Relaxed crystal structures

La3SnO2 (I4/mmm), relaxed in r2SCAN+rVV10:
{"group": "I4/mmm", "cell": {"a": 4.812, "c": 12.164}, "sites": [["La", "2a", 0, 0, 0], ["La", "4d", 0, 0.5, 0.25], ["Sn", "2b", 0, 0, 0.5], ["O", "4e", 0, 0, 0.1971]]}

Na3SnBi2 (P4/mmm), relaxed in r2SCAN+rVV10:
{"group": "P4/mmm", "cell": {"a": 3.334, "c": 14.592}, "sites": [["Sn", "1a", 0, 0, 0], ["Bi", "2g", 0, 0, 0.333], ["Na", "2h", 0.5, 0.5, 0.1652], ["Na", "1d", 0.5, 0.5, 0.5]]}

Na3SnBi2 (Cmcm), relaxed in r2SCAN+rVV10:
{"group": "Cmcm", "cell": {"a": 4.704, "b": 14.167, "c": 9.725}, "sites": [["Sn", "4c", 0, 0.3339, 0.25], ["Bi", "4c", 0, 0.9941, 0.25], ["Bi", "4c", 0, 0.6731, 0.25], ["Na", "4b", 0, 0.5, 0], ["Na", "8f", 0, 0.1665, 0.0037]]}

Na3SnBi2 (Cmcm), relaxed in r2SCAN:
{"group": "Cmcm", "cell": {"a": 4.732, "b": 14.237, "c": 9.798}, "sites": [["Sn", "4c", 0, 0.3339, 0.25], ["Bi", "4c", 0, 0.9937, 0.25], ["Bi", "4c", 0, 0.6731, 0.25], ["Na", "4b", 0, 0.5, 0], ["Na", "8f", 0, 0.1666, 0.0038]]}

K3SnBi2 (Cmcm), relaxed in r2SCAN+rVV10:
{"group": "Cmcm", "cell": {"a": 4.862, "b": 14.627, "c": 11.044}, "sites": [["Sn", "4c", 0, 0.3346, 0.25], ["Bi", "4c", 0, 0.9917, 0.25], ["Bi", "4c", 0, 0.6751, 0.25], ["K", "4b", 0, 0.5, 0], ["K", "8f", 0, 0.1653, 0.0064]]}

Na3SnBi2 (Imma), relaxed in r2SCAN+rVV10:
{"group": "Imma", "cell": {"a": 4.66, "b": 9.682, "c": 14.619}, "sites": [["Sn", "4e", 0, 0.25, 0.1651], ["Bi", "4e", 0, 0.25, 0.4791], ["Bi", "4e", 0, 0.25, 0.8252], ["Na", "4a", 0, 0, 0], ["Na", "8h", 0, 0.9966, 0.3324]]}

Na2SnBi3 (Pmn21), relaxed in r2SCAN+rVV10:
{"group": "Pmn2_1", "cell": {"a": 4.7, "b": 15.509, "c": 4.989}, "sites": [["Sn", "2a", 0, 0.0938, 0.028], ["Bi", "2a", 0, 0.9074, 0.9331], ["Bi", "2a", 0, 0.397, 1.0251], ["Bi", "2a", 0, 0.6029, -0.0579], ["Na", "2a", 0, 0.2371, 0.5095], ["Na", "2a", 0, 0.7627, 0.458]]}

Ca3SnO2 (P63/mmc), relaxed in r2SCAN:
{"group": "P6_3/mmc", "cell": {"a": 3.502, "c": 20.794}, "sites": [["Ca", "2a", 0, 0, 0], ["Ca", "4f", "1/3", "2/3", 0.1302], ["Sn", "2b", 0, 0, 0.25], ["O", "4f", "1/3", "2/3", 0.5654]]}

Na3SnBi2 (Pmma), relaxed in r2SCAN+rVV10:
{"group": "Pmma", "cell": {"a": 9.749, "b": 3.337, "c": 9.953}, "sites": [["Na", "2d", 0, 0.5, 0.5], ["Na", "4j", 0.0033, 0.5, 0.1675], ["Sn", "2e", 0.25, 0, 0.6676], ["Bi", "2e", 0.25, 0, 0.3385], ["Bi", "2e", 0.25, 0, 0.9924]]}

Na3SnBi2 (Fmmm), relaxed in r2SCAN+rVV10:
{"group": "Fmmm", "cell": {"a": 6.703, "b": 20.208, "c": 9.726}, "sites": [["Sn", "8h", 0, 0.0858, 0], ["Bi", "8h", 0, 0.2384, 0], ["Bi", "8h", 0, 0.4228, 0], ["Na", "8d", 0.25, 0, 0.25], ["Na", "16k", 0.25, 0.1663, 0.25]]}

Na3SnBi2 (C2/m), relaxed in r2SCAN+rVV10:
{"group": "C2/m", "cell": {"a": 6.76, "b": 9.73, "c": 10.505, "beta": 106.46}, "sites": [["Sn", "4i", 0.0956, 0, 0.1676], ["Bi", "4i", 0.2275, 0, 0.477], ["Bi", "4i", 0.4465, 0, 0.843], ["Na", "4e", 0.25, 0.25, 0], ["Na", "8j", 0.4056, 0.255, 0.3318]]}

Na3SnBi2 (Fmm2), relaxed in r2SCAN+rVV10:
{"group": "Fmm2", "cell": {"a": 6.7, "b": 9.709, "c": 20.244}, "sites": [["Sn", "4a", 0, 0, 0.006], ["Bi", "4a", 0, 0, 0.1577], ["Sn", "4a", 0, 0, 0.3379], ["Bi", "4a", 0, 0, 0.49], ["Bi", "4a", 0, 0, 0.6735], ["Bi", "4a", 0, 0, 0.8285], ["Na", "8b", 0.25, 0.25, 0.0819], ["Na", "8b", 0.25, 0.25, 0.2495], ["Na", "8b", 0.25, 0.25, 0.4158]]}
